Relaxed structures from a DFT study of interstitial O in amorphous In-Ga-Zn oxide (In:Ga:Zn = 1:3:2)

They can include metastable forms and reference structures, such as a clean host or a free molecule. Learned potentials proposed many of the starting structures, and made any amorphous part.

A periodic cell (Ga36In12O97Zn24), relaxed in r2SCAN:
169
Lattice="12.7676 0 0 0 12.7676 0 0 0 12.7676" pbc="T T T"
Ga 2.46 5.885 0.02
O 11.421 0.406 0.232
O 8.776 6.317 0.186
O 3.556 4.417 0.365
Ga 7.198 7.34 0.43
Ga 8.886 4.076 0.477
In 12.385 4.367 0.602
O 5.695 6.258 0.62
O 4.286 9.017 0.729
O 7.172 9.333 0.699
Zn 9.543 0.475 0.767
Ga 8.791 10.158 0.947
O 0.469 8.514 0.988
Ga 2.377 9.155 1.088
Ga 11.734 9.544 1.114
O 6.637 0.808 1.169
Ga 12.613 1.396 1.212
O 8.999 2.253 1.177
O 10.02 8.831 1.244
O 11.565 6.356 1.272
O 6.72 3.853 1.414
O 2.506 7.255 1.43
Zn 2.465 12.294 1.595
O 1.209 5.185 1.73
Ga 5.456 12.32 1.672
Zn 4.37 7.022 1.921
Zn 5.648 9.545 1.941
Ga 7.354 2.24 2.011
Ga 0.531 6.939 2.034
O 2.55 2.584 2.106
O 11.913 2.884 2.081
In 9.618 6.697 2.222
O 9.426 4.555 2.317
O 0.819 0.357 2.357
O 7.522 7.12 2.402
O 2.28 10.503 2.37
O 8.486 11.17 2.493
O 9.397 12.343 2.534
Ga 2.685 4.332 2.553
Zn 6.302 5.259 2.623
O 4.043 0.173 2.662
O 11.822 10.33 2.777
O 4.233 5.307 3.034
O 5.756 11.097 3.069
Ga 10.573 3.43 3.231
O 5.227 8.224 3.313
In 0.786 11.318 3.644
Zn 2.09 1.543 3.666
O 7.143 2.01 3.833
O 0.199 7.61 3.765
Zn 11.335 8.655 3.915
Zn 10.439 11.474 3.917
Ga 6.844 7.614 4.145
O 9.976 7.272 4.18
Zn 7.35 11.02 4.207
O 10.164 1.919 4.27
O 1.904 4.702 4.254
Ga 4.166 11.967 4.295
O 6.67 5.769 4.486
O 11.449 4.441 4.561
Zn 3.481 5.821 4.75
O 2.894 7.656 4.713
O 7.7 9.16 4.722
O 2.321 12.505 4.672
Ga 8.517 1.343 4.841
Zn 5.448 1.823 4.793
O 12.018 12.229 4.81
Ga 4.331 8.736 4.882
O 3.613 2.353 5.017
Ga 0.429 4.023 5.02
O 8.639 12.224 5.065
O 0.733 2.172 5.155
Ga 1.224 8.156 5.202
O 10.659 9.943 5.208
O 3.804 10.401 5.262
Zn 10.104 5.721 5.416
O 5.537 12.7 5.386
O 0.997 10.014 5.474
In 11.672 1.281 5.666
O 5.616 7.873 5.846
O 8.739 4.379 5.931
Ga 6.97 4.791 5.993
In 9.203 8.778 6.093
Zn 2.372 1.162 6.345
O 5.819 3.304 6.287
Ga 3.903 3.465 6.506
Ga 2.384 11.026 6.506
O 3.465 5.268 6.624
In 11.967 10.959 6.588
O 8.445 1.586 6.696
O 0.489 4.618 6.814
O 9.877 7.045 6.89
O 1.035 7.414 6.874
Ga 8.816 12.236 6.942
O 3.403 12.446 7.108
O 10.63 12.602 7.198
Ga 1.829 5.817 7.342
O 0.847 12.185 7.308
Ga 5.242 12.347 7.293
O 11.315 2.383 7.378
Zn 9.371 3.306 7.416
O 8.892 10.327 7.547
Zn 6.787 2.035 7.64
O 6.48 5.686 7.576
Ga 5.79 7.404 7.571
O 2.889 2.562 7.728
O 7.182 12.18 7.761
O 5.287 10.513 7.919
Ga 12.152 3.871 8.044
O 11.779 9.519 8.028
O 2.397 9.895 8.053
Zn 0.772 8.776 8.33
O 5.373 1.11 8.437
O 10.488 4.639 8.445
O 7.08 8.458 8.415
Ga 7.111 10.38 8.392
O 4.314 7.652 8.627
Zn 10.907 0.962 8.839
Ga 4.022 9.497 8.82
O 7.669 3.302 8.895
In 10.113 6.691 8.88
Zn 10.265 10.014 9.093
Ga 1.266 12.278 9.095
O 1.88 5.767 9.152
Ga 6.918 4.977 9.275
In 3.791 1.8 9.509
O 12.633 3.742 9.803
Zn 3.767 6.056 9.761
O 8.23 6.136 9.8
O 2.903 12.634 9.829
O 12.749 0.826 9.888
O 10.171 11.883 9.927
O 9.547 8.459 9.982
O 10.026 2.175 10.098
Ga 7.784 7.936 10.068
O 5.351 4.959 10.227
O 0.763 8.148 10.192
O 0.454 11.038 10.164
O 7.442 10.59 10.251
Zn 10.757 3.999 10.413
Ga 0.582 6.308 10.383
O 11.455 6.276 10.45
Ga 8.271 2.456 10.492
O 4.427 9.861 10.605
Ga 0.675 2.38 10.691
O 2.44 2.723 10.714
Ga 8.541 11.946 10.809
O 7.629 0.771 10.885
Ga 0.607 9.563 11.299
In 11.772 12.106 11.301
O 3.258 6.829 11.441
O 6.567 8.001 11.428
In 3.411 11.508 11.519
O 4.901 2.282 11.677
O 7.747 3.725 11.729
Zn 4.512 8.16 11.743
Zn 6.236 10.114 11.723
Zn 6.083 0.843 12.035
O 0.849 5.492 11.977
Zn 10.572 6.434 12.164
O 11.834 10.182 12.172
In 5.6 4.316 12.287
O 10.539 4.316 12.307
O 2.072 10.08 12.258
O 0.552 2.498 12.582
O 9.022 11.579 12.561
O 5.333 11.733 12.601
O 2.69 0.302 12.685
In 2.957 2.381 12.764

A periodic cell (Ga36In12O97Zn24), relaxed in HSE06:
169
Lattice="12.7676 0 0 0 12.7676 0 0 0 12.7676" pbc="T T T"
Ga 2.446 5.919 0.014
O 11.424 0.435 0.21
O 8.792 6.35 0.191
O 3.512 4.453 0.394
Ga 7.21 7.346 0.435
Ga 8.923 4.055 0.483
In 12.403 4.375 0.597
O 5.697 6.28 0.612
O 4.284 9.029 0.735
O 7.181 9.33 0.708
Zn 9.553 0.473 0.787
Ga 8.795 10.161 0.945
O 0.469 8.517 0.992
Ga 2.377 9.163 1.089
Ga 11.739 9.546 1.141
O 6.71 0.766 1.223
Ga 12.63 1.408 1.185
O 9.009 2.253 1.2
O 11.563 6.366 1.269
O 10.025 8.852 1.273
O 2.505 7.268 1.43
O 6.736 3.866 1.451
Zn 2.471 12.314 1.593
O 1.193 5.206 1.73
Ga 5.486 12.313 1.685
Zn 4.369 7.026 1.925
Zn 5.653 9.533 1.948
Ga 7.359 2.249 2.023
Ga 0.521 6.947 2.038
O 2.553 2.588 2.071
O 11.918 2.887 2.055
In 9.617 6.694 2.216
O 0.813 0.36 2.338
O 9.451 4.558 2.303
O 7.519 7.106 2.414
O 2.267 10.515 2.359
Ga 2.705 4.343 2.485
O 8.488 11.186 2.475
O 9.426 12.288 2.525
O 4.061 0.157 2.65
Zn 6.318 5.267 2.657
O 11.849 10.322 2.801
O 4.238 5.315 3.025
O 5.765 11.086 3.074
Ga 10.589 3.428 3.218
O 5.231 8.223 3.329
Zn 2.073 1.57 3.628
In 0.796 11.328 3.644
O 7.154 2.028 3.846
O 0.21 7.614 3.771
Zn 11.335 8.641 3.927
Zn 10.465 11.464 3.923
O 1.905 4.672 4.209
O 9.985 7.254 4.165
Ga 6.847 7.617 4.157
Zn 7.377 11.002 4.191
O 10.16 1.932 4.274
Ga 4.16 11.968 4.286
O 6.672 5.783 4.521
O 11.45 4.436 4.552
O 2.321 12.525 4.643
Zn 3.432 5.825 4.719
O 2.898 7.671 4.735
O 7.723 9.145 4.732
Zn 5.452 1.827 4.783
O 12.03 12.237 4.815
Ga 8.517 1.358 4.857
Ga 4.337 8.743 4.893
O 3.617 2.355 4.972
Ga 0.431 4.029 4.999
O 0.707 2.175 5.119
O 8.634 12.24 5.061
Ga 1.228 8.169 5.206
O 10.659 9.939 5.215
O 3.794 10.408 5.261
Zn 10.092 5.72 5.418
O 5.516 12.709 5.378
O 1.006 10.024 5.473
In 11.661 1.288 5.65
O 5.626 7.908 5.864
O 8.721 4.394 5.97
Ga 6.954 4.799 6.023
In 9.213 8.788 6.11
Zn 2.35 1.136 6.256
O 5.792 3.312 6.295
Ga 3.871 3.467 6.45
Ga 2.386 11.01 6.532
O 3.432 5.257 6.599
In 11.964 10.966 6.577
O 8.431 1.592 6.707
O 0.487 4.617 6.798
O 9.879 7.059 6.895
O 1.031 7.416 6.871
Ga 8.81 12.235 6.933
O 3.397 12.454 7.101
O 10.621 12.599 7.19
Ga 1.815 5.818 7.339
O 0.844 12.149 7.314
Ga 5.244 12.33 7.264
O 11.328 2.37 7.366
Zn 9.371 3.304 7.435
O 8.88 10.33 7.544
O 2.813 2.548 7.627
O 6.449 5.692 7.599
Ga 5.789 7.419 7.58
Zn 6.765 2.054 7.653
O 7.173 12.174 7.74
O 5.281 10.515 7.927
Ga 12.167 3.852 8.03
O 11.773 9.534 8.006
O 2.398 9.884 8.068
Zn 0.754 8.775 8.334
O 5.351 1.09 8.421
O 10.516 4.635 8.432
O 7.071 8.47 8.431
Ga 7.106 10.388 8.399
O 4.318 7.663 8.637
Zn 10.915 0.96 8.837
Ga 4.024 9.502 8.839
O 7.635 3.31 8.918
In 10.102 6.671 8.874
O 1.872 5.773 9.147
Zn 10.262 10.015 9.083
Ga 1.205 12.21 9.107
In 3.641 1.651 9.307
Ga 6.894 4.985 9.299
O 12.663 3.693 9.781
Zn 3.767 6.066 9.775
O 8.224 6.137 9.784
O 2.859 12.528 9.811
O 12.749 0.796 9.902
O 10.161 11.889 9.935
O 9.55 8.447 9.959
O 10.01 2.199 10.06
Ga 7.79 7.933 10.066
O 0.727 8.15 10.2
O 7.443 10.616 10.248
O 0.377 10.998 10.168
O 5.359 4.99 10.283
Zn 10.796 3.99 10.409
Ga 0.576 6.315 10.377
O 11.452 6.254 10.433
Ga 8.271 2.476 10.502
O 4.438 9.868 10.618
Ga 0.707 2.347 10.688
O 2.497 2.599 10.674
Ga 8.535 11.964 10.814
O 7.632 0.791 10.901
Ga 0.591 9.553 11.323
In 11.74 12.09 11.315
O 3.242 6.859 11.438
O 6.588 8.019 11.434
In 3.424 11.494 11.542
Zn 6.245 10.124 11.723
O 7.779 3.734 11.754
Zn 4.531 8.153 11.758
O 4.966 2.348 11.935
O 0.844 5.504 11.969
Zn 6.117 0.872 12.094
Zn 10.586 6.428 12.166
O 2.072 10.071 12.249
O 11.839 10.192 12.211
In 5.609 4.339 12.344
O 10.565 4.315 12.308
O 0.578 2.509 12.563
O 9.032 11.578 12.556
O 5.345 11.746 12.614
O 2.699 0.293 12.668
In 3.004 2.374 12.754

A periodic cell (Ga36In12O97Zn24, charge -1, net moment 1 μB), relaxed in r2SCAN:
169
Lattice="12.7676 0 0 0 12.7676 0 0 0 12.7676" pbc="T T T"
O 2.858 0.284 0.032
Ga 2.461 5.862 0.024
O 8.798 6.309 0.195
O 11.389 0.387 0.294
O 3.581 4.4 0.345
Ga 8.856 4.062 0.522
O 5.665 6.314 0.534
Ga 7.23 7.344 0.465
In 12.385 4.349 0.645
O 4.298 9.188 0.787
O 7.17 9.25 0.778
Zn 9.546 0.383 0.934
O 6.217 1.202 1.046
O 0.43 8.534 1.017
Ga 2.389 9.197 1.144
Ga 12.622 1.361 1.237
Ga 11.629 9.514 1.196
Ga 8.624 10.357 1.247
O 8.96 2.167 1.265
O 11.588 6.356 1.279
O 6.855 3.977 1.391
O 2.52 7.281 1.409
O 9.885 8.925 1.459
Ga 5.703 12.315 1.551
O 1.248 5.184 1.734
Zn 2.616 12.287 1.726
Zn 4.365 6.934 1.909
Ga 7.277 2.286 1.997
Ga 0.562 6.956 2.046
O 2.6 2.549 2.123
O 11.947 2.854 2.131
Zn 5.673 9.582 2.097
In 9.642 6.713 2.236
O 9.485 4.539 2.322
O 7.118 11.322 2.287
O 9.472 11.723 2.326
O 0.859 0.327 2.353
O 7.546 6.985 2.425
O 2.273 10.485 2.472
Ga 2.685 4.294 2.601
Zn 6.34 5.269 2.678
O 4.319 12.616 2.701
O 11.87 10.27 2.861
O 4.243 5.239 3.044
O 5.253 8.003 3.241
Ga 10.573 3.389 3.251
Zn 2.03 1.551 3.67
In 0.778 11.328 3.703
O 7.079 1.968 3.813
O 0.283 7.589 3.802
O 5.34 10.409 3.876
Zn 10.372 11.343 3.934
Zn 11.397 8.59 3.992
Ga 6.855 7.585 4.146
O 10.059 7.193 4.203
O 10.116 1.866 4.253
O 1.898 4.717 4.28
Zn 7.169 10.989 4.309
Ga 4.119 11.819 4.428
O 6.641 5.749 4.548
O 11.44 4.365 4.616
O 7.837 9.113 4.573
O 2.34 12.574 4.622
Zn 3.487 5.916 4.72
O 2.993 7.764 4.697
Ga 8.458 1.337 4.842
Zn 5.384 1.768 4.781
Ga 4.44 8.926 4.791
O 11.939 12.208 4.812
O 3.589 2.394 5.015
O 8.574 12.196 5.008
Ga 0.435 4.018 5.056
O 0.714 2.158 5.182
Ga 1.322 8.216 5.221
O 10.647 9.884 5.249
Zn 10.094 5.668 5.438
O 0.911 10.028 5.547
O 5.458 12.699 5.474
O 3.582 10.368 5.57
In 11.63 1.262 5.666
O 5.701 8.015 5.815
O 8.731 4.32 5.94
Ga 6.969 4.756 6.022
In 9.166 8.736 6.103
Zn 2.403 1.204 6.323
O 5.812 3.279 6.305
Ga 3.911 3.51 6.498
O 3.466 5.31 6.599
In 11.905 10.922 6.623
O 8.407 1.554 6.691
Ga 2.279 11.009 6.726
O 0.492 4.629 6.843
O 9.817 6.998 6.9
O 1.095 7.456 6.895
Ga 8.766 12.209 6.91
O 3.298 12.5 7.216
O 10.573 12.58 7.204
O 11.31 2.354 7.389
Zn 9.359 3.273 7.448
Ga 1.841 5.839 7.357
O 0.757 12.115 7.417
Ga 5.157 12.342 7.356
Ga 5.761 7.437 7.515
O 8.852 10.308 7.528
O 6.451 5.711 7.555
Zn 6.751 1.998 7.657
O 2.903 2.614 7.728
O 7.139 12.155 7.737
O 5.222 10.535 8.012
Ga 12.147 3.848 8.052
O 11.719 9.466 8.062
O 2.307 9.937 8.294
O 10.488 4.63 8.434
O 7.045 8.457 8.415
Zn 0.712 8.752 8.412
Ga 7.068 10.378 8.404
O 5.348 1.085 8.49
O 4.276 7.657 8.572
Zn 10.884 0.918 8.858
O 7.644 3.315 8.871
In 10.107 6.68 8.886
Ga 3.986 9.476 8.907
Zn 10.213 10.021 9.115
Ga 6.899 4.999 9.243
O 1.874 5.787 9.171
Ga 1.218 12.212 9.206
In 3.738 1.795 9.513
O 12.619 3.71 9.812
Zn 3.768 6.121 9.776
O 8.222 6.129 9.79
O 2.845 12.621 9.935
O 12.686 0.782 9.952
O 9.539 8.437 9.972
O 10.117 11.876 9.963
O 10.007 2.195 10.06
Ga 7.771 7.934 10.061
O 5.355 5.025 10.216
O 7.442 10.562 10.24
O 0.351 10.99 10.249
O 0.698 8.129 10.282
Zn 10.753 3.999 10.432
Ga 0.569 6.284 10.41
Ga 8.259 2.467 10.468
O 11.439 6.216 10.462
Ga 0.618 2.339 10.73
O 2.373 2.684 10.733
O 4.418 9.799 10.68
O 7.589 0.788 10.789
Ga 8.474 11.948 10.842
O 6.592 8.01 11.439
Ga 0.55 9.535 11.417
In 11.683 12.058 11.369
O 4.863 2.36 11.505
O 3.256 6.853 11.471
In 3.458 11.468 11.589
O 7.752 3.702 11.736
Zn 6.297 10.069 11.775
Zn 6.015 0.9 11.881
Zn 4.551 8.132 11.898
O 0.849 5.447 11.989
Zn 10.569 6.384 12.175
O 10.533 4.264 12.346
In 5.614 4.351 12.252
O 2.026 10.118 12.324
O 11.741 10.141 12.25
O 5.468 11.766 12.489
O 0.537 2.468 12.619
O 8.845 11.616 12.605
In 2.994 2.364 12.753

A periodic cell (Ga36In12O97Zn24, charge -1, net moment 1 μB), relaxed in HSE06:
169
Lattice="12.7676 0 0 0 12.7676 0 0 0 12.7676" pbc="T T T"
O 2.864 0.284 0.037
Ga 2.445 5.854 0.016
O 8.796 6.331 0.201
O 11.403 0.383 0.278
O 3.569 4.397 0.327
Ga 8.852 4.064 0.521
O 5.668 6.306 0.547
Ga 7.221 7.353 0.474
In 12.377 4.346 0.637
O 4.26 9.135 0.793
O 7.136 9.263 0.788
Zn 9.544 0.426 0.857
O 0.408 8.543 1.027
O 6.224 1.196 1.067
Ga 2.356 9.191 1.144
Ga 12.629 1.362 1.228
Ga 11.622 9.54 1.202
Ga 8.597 10.36 1.227
O 8.946 2.179 1.257
O 11.577 6.357 1.276
O 6.85 3.979 1.391
O 2.481 7.269 1.397
O 9.873 8.969 1.458
Ga 5.779 12.294 1.578
O 1.226 5.175 1.725
Zn 2.644 12.3 1.746
Zn 4.333 6.943 1.898
Ga 7.271 2.297 2.002
Ga 0.545 6.955 2.041
O 2.605 2.551 2.114
O 11.929 2.85 2.108
Zn 5.621 9.528 2.093
In 9.632 6.704 2.234
O 0.862 0.334 2.347
O 9.487 4.537 2.314
O 7.265 11.401 2.292
O 9.547 11.759 2.314
O 7.548 6.998 2.426
O 2.252 10.489 2.457
Ga 2.668 4.294 2.588
Zn 6.315 5.29 2.661
O 4.365 12.576 2.694
O 11.86 10.304 2.861
O 4.219 5.242 3.029
Ga 10.577 3.391 3.244
O 5.242 7.964 3.264
Zn 2.019 1.559 3.669
In 0.783 11.336 3.699
O 7.086 1.972 3.815
O 0.289 7.604 3.794
O 5.366 10.392 3.856
Zn 11.398 8.602 3.986
Zn 10.383 11.364 3.996
O 10.075 7.188 4.181
Ga 6.85 7.574 4.154
O 10.116 1.873 4.258
O 1.879 4.714 4.263
Zn 7.197 10.944 4.27
Ga 4.146 11.8 4.423
O 6.65 5.741 4.542
O 11.437 4.363 4.607
O 7.851 9.08 4.602
O 2.363 12.573 4.596
Zn 3.458 5.92 4.707
O 2.993 7.773 4.715
Ga 8.46 1.333 4.84
Zn 5.384 1.769 4.785
Ga 4.452 8.925 4.797
O 11.964 12.222 4.832
O 3.587 2.399 5.022
O 8.593 12.19 4.998
Ga 0.428 4.02 5.054
O 0.699 2.165 5.17
Ga 1.321 8.225 5.217
O 10.666 9.88 5.271
Zn 10.094 5.677 5.436
O 0.919 10.037 5.541
O 5.45 12.707 5.482
O 3.59 10.368 5.563
In 11.63 1.274 5.661
O 5.702 8.013 5.826
O 8.723 4.342 5.963
Ga 6.961 4.763 6.024
In 9.188 8.742 6.117
Zn 2.44 1.186 6.311
O 5.805 3.288 6.308
Ga 3.905 3.511 6.502
O 3.435 5.299 6.589
In 11.927 10.935 6.63
O 8.398 1.548 6.682
Ga 2.295 10.996 6.724
O 0.481 4.622 6.843
O 9.847 7.016 6.906
O 1.083 7.455 6.884
Ga 8.77 12.204 6.904
O 3.305 12.484 7.223
O 10.572 12.577 7.201
O 11.306 2.352 7.38
Ga 1.82 5.84 7.351
O 0.775 12.104 7.425
Ga 5.161 12.335 7.357
Zn 9.352 3.272 7.45
Ga 5.763 7.444 7.523
O 8.851 10.303 7.527
O 6.437 5.713 7.558
Zn 6.74 2.004 7.653
O 2.927 2.594 7.733
O 7.146 12.145 7.726
O 5.231 10.536 8.025
Ga 12.14 3.841 8.05
O 11.734 9.5 8.068
O 2.32 9.926 8.29
O 10.491 4.627 8.433
O 7.041 8.461 8.428
Zn 0.714 8.753 8.41
Ga 7.074 10.379 8.407
O 5.353 1.071 8.498
O 4.289 7.665 8.589
Zn 10.891 0.919 8.857
O 7.625 3.313 8.877
In 10.09 6.662 8.886
Ga 3.994 9.482 8.916
Zn 10.211 10.012 9.112
Ga 6.884 4.997 9.242
O 1.853 5.796 9.164
Ga 1.23 12.202 9.208
In 3.738 1.766 9.51
O 12.615 3.682 9.803
Zn 3.755 6.118 9.772
O 8.208 6.126 9.777
O 2.853 12.603 9.947
O 12.692 0.773 9.954
O 9.986 2.201 10.043
O 9.531 8.422 9.958
O 10.122 11.874 9.977
Ga 7.767 7.926 10.063
O 5.353 5.026 10.225
O 7.448 10.575 10.24
O 0.682 8.134 10.286
O 0.363 10.995 10.259
Zn 10.758 3.989 10.431
Ga 0.557 6.294 10.41
Ga 8.245 2.472 10.47
O 11.43 6.215 10.451
Ga 0.624 2.329 10.729
O 2.38 2.643 10.733
O 4.416 9.811 10.69
O 7.596 0.793 10.82
Ga 8.478 11.955 10.841
O 6.597 8.016 11.446
Ga 0.55 9.539 11.418
In 11.695 12.054 11.36
O 4.865 2.361 11.519
O 3.248 6.84 11.47
In 3.457 11.467 11.61
O 7.748 3.708 11.738
Zn 6.291 10.072 11.764
Zn 6.012 0.899 11.911
Zn 4.536 8.128 11.885
O 0.832 5.451 11.985
Zn 10.569 6.382 12.177
O 10.529 4.269 12.346
In 5.605 4.354 12.254
O 2.029 10.108 12.319
O 11.752 10.154 12.255
O 5.472 11.753 12.521
O 0.529 2.471 12.611
O 8.852 11.624 12.605
In 3.006 2.357 12.748

A periodic cell (Ga36In12O97Zn24, charge -2), relaxed in r2SCAN:
169
Lattice="12.7676 0 0 0 12.7676 0 0 0 12.7676" pbc="T T T"
O 2.865 0.289 0.039
Ga 2.468 5.861 0.033
O 11.393 0.461 0.244
O 8.804 6.291 0.189
O 3.592 4.398 0.334
Ga 8.858 4.063 0.526
O 5.685 6.303 0.542
Ga 7.246 7.347 0.456
In 12.393 4.347 0.65
O 7.241 9.235 0.73
O 4.317 9.175 0.784
Zn 9.578 0.36 1
O 6.162 1.225 1.039
O 0.438 8.522 0.983
Ga 2.407 9.196 1.146
Ga 12.633 1.361 1.234
Ga 11.63 9.517 1.239
O 8.956 2.162 1.258
O 11.603 6.341 1.281
Ga 8.635 10.412 1.29
O 6.867 3.973 1.382
O 2.532 7.283 1.417
O 9.904 8.893 1.495
Ga 5.677 12.321 1.545
O 1.266 5.184 1.728
Zn 2.624 12.29 1.733
Zn 4.386 6.959 1.901
Ga 7.271 2.271 1.977
Ga 0.574 6.961 2.044
O 2.6 2.554 2.125
O 11.957 2.854 2.138
Zn 5.695 9.609 2.088
In 9.651 6.738 2.234
O 7.028 11.279 2.21
O 9.498 4.548 2.32
O 9.629 11.67 2.264
O 0.859 0.319 2.352
O 7.552 6.974 2.421
O 2.306 10.482 2.475
Ga 2.689 4.295 2.614
Zn 6.344 5.275 2.659
O 4.31 12.631 2.723
O 11.985 10.175 2.913
O 4.244 5.247 3.04
Ga 10.575 3.392 3.249
O 5.258 8.019 3.241
Zn 2.029 1.545 3.665
In 0.811 11.312 3.723
O 7.07 1.971 3.798
O 0.311 7.539 3.819
O 5.337 10.417 3.941
Zn 10.431 11.315 3.882
Zn 11.424 8.563 4.015
Ga 6.848 7.585 4.131
O 10.108 1.871 4.25
O 10.073 7.178 4.213
Zn 7.199 10.979 4.199
O 1.899 4.725 4.287
O 6.631 5.746 4.54
O 7.847 9.1 4.54
Ga 4.13 11.81 4.451
O 11.44 4.357 4.624
O 2.343 12.581 4.636
Zn 3.497 5.934 4.714
O 3.012 7.78 4.723
Ga 8.447 1.323 4.822
Zn 5.371 1.783 4.759
Ga 4.455 8.957 4.81
O 11.96 12.202 4.817
O 3.578 2.417 5.004
O 8.543 12.195 4.989
Ga 0.437 4.018 5.058
O 0.71 2.158 5.18
Ga 1.332 8.214 5.232
O 10.647 9.877 5.249
Zn 10.092 5.663 5.444
O 5.416 12.749 5.507
O 0.901 10.016 5.568
O 3.551 10.374 5.61
In 11.622 1.255 5.655
O 5.712 8.016 5.819
O 8.726 4.327 5.946
Ga 6.964 4.761 6.016
In 9.158 8.733 6.081
Zn 2.412 1.207 6.314
O 5.806 3.287 6.299
Ga 3.908 3.522 6.49
O 3.463 5.322 6.598
In 11.89 10.915 6.62
O 8.396 1.558 6.673
O 0.494 4.627 6.849
Ga 2.262 11.013 6.756
O 9.806 7.002 6.903
O 1.09 7.46 6.91
Ga 8.745 12.198 6.884
O 10.552 12.577 7.188
O 3.271 12.514 7.256
O 11.308 2.348 7.382
Zn 9.355 3.264 7.445
Ga 1.839 5.843 7.362
O 0.733 12.097 7.44
Ga 5.137 12.352 7.365
Ga 5.755 7.439 7.515
O 8.835 10.302 7.515
Zn 6.744 1.992 7.642
O 6.444 5.713 7.552
O 2.903 2.625 7.72
O 7.132 12.162 7.741
O 5.21 10.543 8.015
Ga 12.144 3.84 8.052
O 11.706 9.462 8.07
O 2.293 9.942 8.327
O 10.49 4.631 8.429
O 7.032 8.462 8.418
Zn 0.698 8.76 8.433
Ga 7.056 10.384 8.404
O 5.345 1.091 8.499
O 4.266 7.658 8.568
Zn 10.875 0.904 8.85
O 7.634 3.316 8.859
In 10.108 6.683 8.886
Ga 3.98 9.478 8.912
Zn 10.192 10.025 9.105
Ga 6.897 5.001 9.236
O 1.871 5.792 9.177
Ga 1.198 12.2 9.228
In 3.724 1.79 9.506
O 12.613 3.699 9.813
Zn 3.767 6.125 9.781
O 8.221 6.13 9.78
O 10.106 11.88 9.946
O 12.673 0.779 9.954
O 9.993 2.2 10.03
O 9.531 8.439 9.97
O 2.824 12.624 9.953
Ga 7.763 7.935 10.058
O 5.354 5.03 10.211
O 7.437 10.563 10.237
O 0.689 8.138 10.306
O 0.33 10.981 10.276
Zn 10.748 3.993 10.431
Ga 0.57 6.293 10.42
Ga 8.248 2.468 10.457
O 11.439 6.216 10.463
Ga 0.611 2.329 10.736
O 2.366 2.683 10.725
O 4.417 9.799 10.677
O 7.568 0.794 10.762
Ga 8.463 11.959 10.84
O 6.573 7.987 11.422
In 11.648 12.05 11.382
O 4.859 2.366 11.489
O 3.259 6.855 11.478
Ga 0.539 9.532 11.463
In 3.465 11.469 11.589
O 7.756 3.706 11.725
Zn 6.339 10.069 11.814
Zn 6.006 0.9 11.873
Zn 4.556 8.145 11.879
O 0.856 5.446 11.99
In 5.621 4.352 12.248
Zn 10.579 6.377 12.184
O 10.541 4.255 12.345
O 2.036 10.124 12.333
O 11.737 10.155 12.293
O 5.457 11.776 12.465
O 0.563 2.48 12.627
O 8.848 11.638 12.587
In 2.999 2.368 12.749
